Relaxed crystal structures

Ag2Cd3Br8 (R-3m), relaxed in r2SCAN+rVV10:
{"group": "R-3m", "cell": {"a": 7.86, "c": 20.579}, "sites": [["Ag", "6c", 0, 0, 0.3345], ["Cd", "9d", 0.5, 0, 0.5], ["Br", "6c", 0, 0, 0.0897], ["Br", "18h", 0.1643, 0.8357, 0.2451]]}

Cs2AgBr3 (Pnma), relaxed in r2SCAN+rVV10:
{"group": "Pnma", "cell": {"a": 13.648, "b": 4.683, "c": 14.282}, "sites": [["Cs", "4c", 0.1754, 0.25, 0.482], ["Cs", "4c", 0.5131, 0.25, 0.6751], ["Ag", "4c", 0.2555, 0.25, 0.1966], ["Br", "4c", 0.1343, 0.25, 0.0485], ["Br", "4c", 0.4434, 0.25, 0.1384], ["Br", "4c", 0.2766, 0.25, 0.7894]]}

Cs2AgUBr6 (I4/m), relaxed in r2SCAN+rVV10:
{"group": "I4/m", "cell": {"a": 7.896, "c": 11.607}, "sites": [["Cs", "4d", 0, 0.5, 0.25], ["Ag", "2b", 0, 0, 0.5], ["U", "2a", 0, 0, 0], ["Br", "4e", 0, 0, 0.2497], ["Br", "8h", 0.2065, 0.3012, 0]]}

Ba2AgBr3 (P21/m), relaxed in r2SCAN+rVV10:
{"group": "P2_1/m", "cell": {"a": 8.774, "b": 4.723, "c": 9.875, "beta": 88.26}, "sites": [["Ba", "2e", 0.2844, 0.25, 0.1473], ["Ba", "2e", 0.7665, 0.25, 0.3608], ["Br", "2e", 0.1374, 0.25, 0.4398], ["Br", "2e", 0.6434, 0.25, 0.0636], ["Ag", "2e", 0.0091, 0.25, 0.9121], ["Br", "2e", 0.5218, 0.25, 0.6607]]}

YAgAsBr (P-3m1), relaxed in r2SCAN+rVV10:
{"group": "P-3m1", "cell": {"a": 4.231, "c": 13.09}, "sites": [["Ag", "2d", "2/3", "1/3", 0.0648], ["As", "2d", "1/3", "2/3", 0.145], ["Y", "2c", 0, 0, 0.2505], ["Br", "2d", "2/3", "1/3", 0.3837]]}

Ca2YAgAsBr5 (P-3m1), relaxed in r2SCAN+rVV10:
{"group": "P-3m1", "cell": {"a": 4.226, "c": 38.096}, "sites": [["Ag", "2d", "2/3", "1/3", 0.0223], ["As", "2d", "1/3", "2/3", 0.0499], ["Y", "2c", 0, 0, 0.0862], ["Br", "2d", "2/3", "1/3", 0.132], ["Br", "2d", "1/3", "2/3", 0.2131], ["Ca", "2c", 0, 0, 0.254], ["Br", "2d", "2/3", "1/3", 0.295], ["Br", "2d", "1/3", "2/3", 0.3771], ["Ca", "2c", 0, 0, 0.418], ["Br", "2d", "2/3", "1/3", 0.4589]]}

Ca2LaAgAsBr5 (P-3m1), relaxed in r2SCAN+rVV10:
{"group": "P-3m1", "cell": {"a": 4.326, "c": 37.914}, "sites": [["Ag", "2d", "2/3", "1/3", 0.0239], ["As", "2d", "1/3", "2/3", 0.0483], ["La", "2c", 0, 0, 0.0887], ["Br", "2d", "2/3", "1/3", 0.1375], ["Br", "2d", "1/3", "2/3", 0.2182], ["Ca", "2c", 0, 0, 0.258], ["Br", "2d", "2/3", "1/3", 0.2978], ["Br", "2d", "1/3", "2/3", 0.3795], ["Ca", "2c", 0, 0, 0.4193], ["Br", "2d", "2/3", "1/3", 0.4591]]}

Ca2YAgAsBr5 (R-3m), relaxed in r2SCAN+rVV10:
{"group": "R-3m", "cell": {"a": 4.232, "c": 114.066}, "sites": [["Ag", "6c", 0, 0, 0.3408], ["As", "6c", 0, 0, 0.6833], ["Y", "6c", 0, 0, 0.0287], ["Br", "6c", 0, 0, 0.3773], ["Br", "6c", 0, 0, 0.0712], ["Ca", "6c", 0, 0, 0.4181], ["Br", "6c", 0, 0, 0.765], ["Br", "6c", 0, 0, 0.4591], ["Ca", "6c", 0, 0, 0.806], ["Br", "6c", 0, 0, 0.153]]}

Ca2YAgAsBr5 (P3m1), relaxed in r2SCAN+rVV10:
{"group": "P3m1", "cell": {"a": 4.216, "c": 38.28}, "sites": [["Br", "1b", "1/3", "2/3", 0], ["Y", "1a", 0, 0, 0.0451], ["As", "1c", "2/3", "1/3", 0.0828], ["Y", "1b", "1/3", "2/3", 0.131], ["As", "1a", 0, 0, 0.1675], ["Ag", "1c", "2/3", "1/3", 0.1928], ["Ag", "1a", 0, 0, 0.2364], ["Br", "1c", "2/3", "1/3", 0.269], ["Br", "1b", "1/3", "2/3", 0.3477], ["Ca", "1a", 0, 0, 0.3881], ["Br", "1c", "2/3", "1/3", 0.4294], ["Br", "1b", "1/3", "2/3", 0.511], ["Ca", "1a", 0, 0, 0.5513], ["Br", "1c", "2/3", "1/3", 0.5927], ["Br", "1b", "1/3", "2/3", 0.6743], ["Ca", "1a", 0, 0, 0.7147], ["Br", "1c", "2/3", "1/3", 0.756], ["Br", "1b", "1/3", "2/3", 0.8377], ["Ca", "1a", 0, 0, 0.878], ["Br", "1c", "2/3", "1/3", 0.9194]]}
